Relaxed point defects in S9Ca12As2Sb4Mg6 (C2/m)

Each is one defect in a periodic cell, named by the atoms that it adds and removes. Nearby atoms may have rearranged, and its site needn't be the most stable one. Unless it was free, the lattice is the bulk crystal's, which may come from another functional.

One S vacancy (As6Ca36Mg18S26Sb12), relaxed in r2SCAN+rVV10:
98
Lattice="0 12.8427 0 11.1245 -6.4213 0.0082 0.017 -12.8427 -17.0039" pbc="T T T"
S 7.429 -12.843 -16.98
S 3.726 -10.7 -16.984
S 3.726 -2.143 -16.984
Ca 2.444 -12.843 -15.469
Ca 9.908 -12.843 -15.458
Ca 6.191 -6.421 -15.459
Ca 9.905 -17.12 -15.429
Ca 6.216 -15.015 -15.434
Ca 6.216 -10.671 -15.434
Ca 2.487 -8.56 -15.436
Ca 9.905 -8.566 -15.429
Ca 2.487 -4.283 -15.436
S 8.684 -14.984 -13.877
S 1.235 -10.694 -13.885
S 8.684 -10.701 -13.877
S 4.961 -8.547 -13.881
S 1.248 -6.421 -13.89
S 8.662 -6.421 -13.888
S 4.961 -4.296 -13.881
S 1.235 -2.149 -13.885
Ca 11.11 -14.926 -12.323
Ca 7.573 -12.843 -12.304
Ca 11.11 -10.759 -12.323
Ca 3.666 -10.749 -12.332
Ca 7.397 -8.497 -12.326
Ca 3.795 -6.421 -12.327
Ca 7.397 -4.346 -12.326
Ca 3.666 -2.094 -12.332
Ca 0.086 0 -12.331
Sb 6.19 -10.713 -10.463
Sb 6.19 -2.129 -10.463
As 9.921 -12.843 -10.389
Sb 2.486 -8.56 -10.441
Sb 9.899 -8.559 -10.437
As 6.204 -6.421 -10.4
Sb 2.486 -4.282 -10.441
Sb 9.899 -4.284 -10.437
As 2.489 0 -10.409
Mg 5.019 -8.473 -9.451
Mg 1.154 -6.421 -9.451
Mg 8.562 -6.421 -9.452
Mg 5.019 -4.37 -9.451
Mg 4.847 0 -9.472
Mg 8.715 -10.797 -9.444
Mg 1.301 -2.043 -9.447
Mg 8.715 -2.046 -9.444
Mg 1.301 2.043 -9.447
Mg 6.129 -2.041 -7.555
Mg 6.129 2.041 -7.555
Mg 9.837 -8.466 -7.541
Mg 6.287 -6.421 -7.538
Mg 2.425 -4.374 -7.544
Mg 9.837 -4.377 -7.541
Mg 2.578 0 -7.541
Mg 9.998 0 -7.53
Mg 2.425 4.374 -7.544
As 8.645 -6.421 -6.586
Sb 4.953 -4.281 -6.552
Sb 1.24 -2.137 -6.55
As 4.937 0 -6.594
Sb 1.24 2.137 -6.55
Sb 4.953 4.281 -6.552
As 1.234 6.421 -6.593
Sb 8.655 -2.136 -6.548
Sb 8.655 2.136 -6.548
Ca 11.056 -6.421 -4.661
Ca 7.454 -4.342 -4.665
Ca 3.748 -2.075 -4.668
Ca 7.342 0 -4.665
Ca 3.748 2.075 -4.668
Ca 0.037 4.343 -4.672
Ca 7.454 4.342 -4.665
Ca 3.641 6.421 -4.671
Ca 0.037 8.5 -4.672
S 9.887 -4.284 -3.109
S 6.179 -2.135 -3.107
S 2.48 0 -3.102
S 9.893 0 -3.102
S 6.179 2.135 -3.107
S 2.473 4.284 -3.116
S 9.887 4.284 -3.109
S 6.185 6.421 -3.104
S 2.473 8.559 -3.116
Ca 8.653 -2.139 -1.56
Ca 1.237 2.145 -1.567
Ca 8.653 2.139 -1.56
Ca 4.941 4.279 -1.563
Ca 4.941 8.563 -1.563
Ca 1.237 10.698 -1.567
Ca 4.945 0 -1.516
Ca 1.238 6.421 -1.538
Ca 8.653 6.421 -1.534
S 7.415 -4.275 0.006
S 0 4.277 -0.004
S 7.415 4.275 0.006
S 3.706 6.421 0.001
S 11.119 6.421 0.006
S 0 8.566 -0.004
